Relaxed structures: Fm-3m MgO(100) on Cmc21 BaMgF4(010)

8 cells of MgO(100) on 3 of BaMgF4(010), with [011] along [001]; the film is strained by +4.1% and −2.6% in the plane and −0.3% along its normal. The learned potential PET-MAD placed the film on the substrate, for up to three pairs of terminations. DFT then relaxed up to 6 Å on each side of the interface, with the rest of the substrate held and the rest of the film rigid, and the same atoms of each slab alone.

The interface (18 Ba, 72 F, 90 Mg and 72 O atoms), relaxed in r2SCAN+rVV10:
252
Lattice="0 5.7646 0 -12.3255 0 0 0 0 51.84" pbc="T T F"
F -10.271 4.315 6.622
F -6.163 4.315 6.622
F -2.054 4.315 6.622
F -10.271 1.431 6.997
F -6.163 1.431 6.997
F -2.054 1.431 6.997
Ba -8.22 2.891 7.486
Ba -4.111 2.891 7.486
Ba -0.003 2.891 7.486
Mg -10.271 5.606 8.063
Mg -6.162 5.606 8.063
Mg -2.054 5.606 8.063
F -8.217 5.572 8.234
F -4.109 5.572 8.234
F 0 5.572 8.234
F -10.272 3.886 9.144
F -6.163 3.886 9.144
F -2.055 3.886 9.144
F -10.271 0.961 9.695
F -6.163 0.961 9.695
F -2.054 0.961 9.695
F -8.216 2.664 10.524
F -4.108 2.664 10.524
F 0.001 2.664 10.524
Mg -10.27 2.69 10.667
Mg -6.161 2.69 10.667
Mg -2.053 2.69 10.667
Ba -8.217 5.752 11.495
Ba -4.109 5.752 11.495
Ba 0 5.752 11.495
F -10.271 4.199 11.853
F -6.163 4.199 11.853
F -2.054 4.199 11.853
F -10.271 1.515 12.221
F -6.163 1.515 12.221
F -2.054 1.515 12.221
F -8.217 4.397 13.743
F -4.109 4.397 13.743
F 0 4.397 13.743
F -8.217 1.317 14.112
F -4.109 1.317 14.112
F 0 1.317 14.112
Ba -10.271 2.869 14.47
Ba -6.163 2.869 14.47
Ba -2.054 2.869 14.47
Mg -8.217 5.569 15.296
Mg -4.109 5.569 15.296
Mg 0 5.569 15.296
F -10.271 5.54 15.42
F -6.163 5.54 15.42
F -2.054 5.54 15.42
F -8.217 3.819 16.226
F -4.109 3.819 16.226
F 0 3.819 16.226
F -8.217 0.937 16.861
F -4.109 0.937 16.861
F 0 0.937 16.861
F -10.271 2.657 17.667
F -6.163 2.657 17.667
F -2.054 2.657 17.667
Mg -8.217 2.687 17.791
Mg -4.109 2.687 17.791
Mg 0 2.687 17.791
Ba -10.271 5.752 18.617
Ba -6.163 5.752 18.617
Ba -2.054 5.752 18.617
F -8.217 4.199 18.976
F -4.109 4.199 18.976
F 0 4.199 18.976
F -8.217 1.515 19.344
F -4.109 1.515 19.344
F 0 1.515 19.344
F -10.271 4.397 20.866
F -6.163 4.397 20.866
F -2.054 4.397 20.866
F -10.271 1.317 21.234
F -6.163 1.317 21.234
F -2.054 1.317 21.234
Ba -8.204 2.857 21.627
Ba -4.109 2.852 21.6
Ba -0.013 2.857 21.627
Mg -10.272 5.583 22.382
Mg -6.122 5.567 22.424
Mg -2.097 5.57 22.423
F -8.192 5.541 22.545
F -4.109 5.535 22.468
F -0.027 5.543 22.543
F -6.086 3.826 23.416
F -2.135 3.839 23.43
F -10.276 3.968 23.479
F -10.272 1.039 23.866
F -6.058 0.972 23.97
F -2.163 0.978 23.966
F -12.305 2.686 24.679
F -8.246 2.69 24.68
Mg -10.275 2.681 24.965
Mg -6.201 2.662 25.02
Mg -2.021 2.664 25.024
F -4.109 2.642 25.123
Ba -12.247 5.629 25.5
Ba -8.305 5.626 25.504
Ba -4.105 5.67 25.855
F -6.291 4.214 26.141
F -10.28 4.12 26.248
F -1.917 4.204 26.166
F -10.28 1.367 26.37
F -6.506 1.39 26.439
F -1.729 1.384 26.437
O -11.926 5.636 28.312
O -8.658 5.637 28.317
Mg -10.292 1.359 28.4
Mg -10.293 4.167 28.388
Mg -7.119 1.359 28.473
Mg -1.143 1.358 28.469
O -11.893 2.772 28.482
O -8.694 2.773 28.487
Mg -7.125 4.184 28.532
Mg -1.141 4.182 28.514
O -5.565 5.645 28.545
O -2.705 5.645 28.533
O -5.611 2.78 28.657
O -2.658 2.778 28.651
Mg -4.135 1.371 28.757
Mg -4.135 4.172 28.756
O -10.295 1.308 30.531
O -10.295 4.223 30.534
Mg -11.839 5.649 30.546
Mg -8.751 5.65 30.549
O -7.215 1.313 30.612
O -1.05 1.313 30.608
Mg -11.836 2.765 30.552
Mg -8.755 2.765 30.556
O -7.215 4.221 30.621
O -1.05 4.221 30.614
O -4.132 1.322 30.729
Mg -5.698 2.767 30.697
Mg -2.567 2.767 30.693
O -4.132 4.215 30.733
Mg -5.685 5.652 30.671
Mg -2.579 5.651 30.668
Mg -10.296 1.321 32.686
Mg -7.237 1.321 32.715
Mg -4.132 1.322 32.75
Mg -1.029 1.321 32.714
O -11.823 2.765 32.687
O -8.768 2.765 32.688
O -5.692 2.766 32.742
O -2.572 2.766 32.74
Mg -10.296 4.209 32.684
Mg -7.236 4.211 32.717
Mg -4.132 4.21 32.75
Mg -1.029 4.211 32.715
O -11.824 5.648 32.694
O -8.768 5.648 32.695
O -5.689 5.649 32.74
O -2.575 5.649 32.739
O -10.296 1.323 34.807
O -7.214 1.323 34.807
O -4.133 1.323 34.807
O -1.052 1.323 34.807
Mg -11.836 2.765 34.807
Mg -8.755 2.765 34.807
Mg -5.674 2.765 34.807
Mg -2.592 2.765 34.807
O -10.296 4.206 34.807
O -7.214 4.206 34.807
O -4.133 4.206 34.807
O -1.052 4.206 34.807
Mg -11.836 5.647 34.807
Mg -8.755 5.647 34.807
Mg -5.674 5.647 34.807
Mg -2.592 5.647 34.807
Mg -10.296 1.323 36.893
Mg -7.214 1.323 36.893
Mg -4.133 1.323 36.893
Mg -1.052 1.323 36.893
O -11.836 2.765 36.893
O -8.755 2.765 36.893
O -5.674 2.765 36.893
O -2.592 2.765 36.893
Mg -10.296 4.206 36.893
Mg -7.214 4.206 36.893
Mg -4.133 4.206 36.893
Mg -1.052 4.206 36.893
O -11.836 5.647 36.893
O -8.755 5.647 36.893
O -5.674 5.647 36.893
O -2.592 5.647 36.893
O -10.296 1.323 38.979
O -7.214 1.323 38.979
O -4.133 1.323 38.979
O -1.052 1.323 38.979
Mg -11.836 2.765 38.979
Mg -8.755 2.765 38.979
Mg -5.674 2.765 38.979
Mg -2.592 2.765 38.979
O -10.296 4.206 38.979
O -7.214 4.206 38.979
O -4.133 4.206 38.979
O -1.052 4.206 38.979
Mg -11.836 5.647 38.979
Mg -8.755 5.647 38.979
Mg -5.674 5.647 38.979
Mg -2.592 5.647 38.979
O -11.838 2.764 41.05
O -8.757 2.764 41.05
O -5.675 2.764 41.05
O -2.594 2.764 41.05
O -11.838 5.646 41.05
O -8.757 5.646 41.05
O -5.675 5.646 41.05
O -2.594 5.646 41.05
Mg -10.298 1.323 41.066
Mg -7.217 1.323 41.066
Mg -4.136 1.323 41.066
Mg -1.054 1.323 41.066
Mg -10.298 4.205 41.066
Mg -7.217 4.205 41.066
Mg -4.136 4.205 41.066
Mg -1.054 4.205 41.066
O -10.298 1.323 43.132
O -7.217 1.323 43.132
O -4.135 1.323 43.132
O -1.054 1.323 43.132
O -10.298 4.205 43.132
O -7.217 4.205 43.132
O -4.135 4.205 43.132
O -1.054 4.205 43.132
Mg -11.839 2.765 43.15
Mg -8.757 2.765 43.15
Mg -5.676 2.765 43.15
Mg -2.595 2.765 43.15
Mg -11.839 5.647 43.15
Mg -8.757 5.647 43.15
Mg -5.676 5.647 43.15
Mg -2.595 5.647 43.15
Mg -10.298 1.323 45.227
Mg -7.217 1.323 45.227
Mg -4.135 1.323 45.227
Mg -1.054 1.323 45.227
O -11.838 2.765 45.245
O -8.756 2.765 45.245
O -5.675 2.765 45.245
O -2.594 2.765 45.245
Mg -10.298 4.206 45.227
Mg -7.217 4.206 45.227
Mg -4.135 4.206 45.227
Mg -1.054 4.206 45.227
O -11.838 5.647 45.245
O -8.756 5.647 45.245
O -5.675 5.647 45.245
O -2.594 5.647 45.245

The strained slab of Fm-3m MgO(100) alone (72 Mg and 72 O atoms), relaxed in r2SCAN+rVV10:
144
Lattice="0 5.7646 0 -12.3255 0 0 0 0 30.24" pbc="T T F"
O -11.841 2.735 6.744
O -8.759 2.735 6.744
O -5.678 2.735 6.744
O -2.596 2.735 6.744
O -11.841 5.617 6.744
O -8.759 5.617 6.744
O -5.678 5.617 6.744
O -2.596 5.617 6.744
Mg -10.3 1.294 6.786
Mg -7.218 1.294 6.786
Mg -4.137 1.294 6.786
Mg -1.056 1.294 6.786
Mg -10.3 4.176 6.786
Mg -7.218 4.176 6.786
Mg -4.137 4.176 6.786
Mg -1.056 4.176 6.786
O -10.3 1.294 8.86
O -7.218 1.294 8.86
O -4.137 1.294 8.86
O -1.056 1.294 8.86
Mg -11.841 2.735 8.853
Mg -8.759 2.735 8.853
Mg -5.678 2.735 8.853
Mg -2.596 2.735 8.853
O -10.3 4.176 8.86
O -7.218 4.176 8.86
O -4.137 4.176 8.86
O -1.056 4.176 8.86
Mg -11.841 5.617 8.853
Mg -8.759 5.617 8.853
Mg -5.678 5.617 8.853
Mg -2.596 5.617 8.853
Mg -10.3 1.294 10.947
Mg -7.218 1.294 10.947
Mg -4.137 1.294 10.947
Mg -1.056 1.294 10.947
O -11.84 2.735 10.946
O -8.759 2.735 10.946
O -5.678 2.735 10.946
O -2.596 2.735 10.946
Mg -10.3 4.176 10.947
Mg -7.218 4.176 10.947
Mg -4.137 4.176 10.947
Mg -1.056 4.176 10.947
O -11.84 5.617 10.946
O -8.759 5.617 10.946
O -5.678 5.617 10.946
O -2.596 5.617 10.946
O -10.3 1.294 13.035
O -7.218 1.294 13.035
O -4.137 1.294 13.035
O -1.055 1.294 13.035
Mg -11.84 2.735 13.035
Mg -8.759 2.735 13.035
Mg -5.678 2.735 13.035
Mg -2.596 2.735 13.035
O -10.3 4.176 13.035
O -7.218 4.176 13.035
O -4.137 4.176 13.035
O -1.055 4.176 13.035
Mg -11.84 5.617 13.035
Mg -8.759 5.617 13.035
Mg -5.678 5.617 13.035
Mg -2.596 5.617 13.035
Mg -10.3 1.294 15.12
Mg -7.218 1.294 15.12
Mg -4.137 1.294 15.12
Mg -1.055 1.294 15.12
O -11.84 2.735 15.12
O -8.759 2.735 15.12
O -5.678 2.735 15.12
O -2.596 2.735 15.12
Mg -10.3 4.176 15.12
Mg -7.218 4.176 15.12
Mg -4.137 4.176 15.12
Mg -1.055 4.176 15.12
O -11.84 5.617 15.12
O -8.759 5.617 15.12
O -5.678 5.617 15.12
O -2.596 5.617 15.12
O -10.3 1.294 17.206
O -7.218 1.294 17.206
O -4.137 1.294 17.206
O -1.055 1.294 17.206
Mg -11.84 2.735 17.206
Mg -8.759 2.735 17.206
Mg -5.678 2.735 17.206
Mg -2.596 2.735 17.206
O -10.3 4.176 17.206
O -7.218 4.176 17.206
O -4.137 4.176 17.206
O -1.055 4.176 17.206
Mg -11.84 5.617 17.206
Mg -8.759 5.617 17.206
Mg -5.678 5.617 17.206
Mg -2.596 5.617 17.206
Mg -10.302 1.293 19.293
Mg -7.221 1.293 19.293
Mg -4.139 1.293 19.293
Mg -1.058 1.293 19.293
O -11.842 2.735 19.277
O -8.761 2.735 19.277
O -5.679 2.735 19.277
O -2.598 2.735 19.277
Mg -10.302 4.176 19.293
Mg -7.221 4.176 19.293
Mg -4.139 4.176 19.293
Mg -1.058 4.176 19.293
O -11.842 5.617 19.277
O -8.761 5.617 19.277
O -5.679 5.617 19.277
O -2.598 5.617 19.277
O -10.302 1.293 21.359
O -7.221 1.293 21.359
O -4.139 1.293 21.359
O -1.058 1.293 21.359
Mg -11.843 2.735 21.377
Mg -8.761 2.735 21.377
Mg -5.68 2.735 21.377
Mg -2.599 2.735 21.377
O -10.302 4.176 21.359
O -7.221 4.176 21.359
O -4.139 4.176 21.359
O -1.058 4.176 21.359
Mg -11.843 5.617 21.377
Mg -8.761 5.617 21.377
Mg -5.68 5.617 21.377
Mg -2.599 5.617 21.377
Mg -10.302 1.294 23.454
Mg -7.221 1.294 23.454
Mg -4.139 1.294 23.454
Mg -1.058 1.294 23.454
O -11.842 2.735 23.472
O -8.76 2.735 23.472
O -5.679 2.735 23.472
O -2.598 2.735 23.472
Mg -10.302 4.176 23.454
Mg -7.221 4.176 23.454
Mg -4.139 4.176 23.454
Mg -1.058 4.176 23.454
O -11.842 5.617 23.472
O -8.76 5.617 23.472
O -5.679 5.617 23.472
O -2.598 5.617 23.472
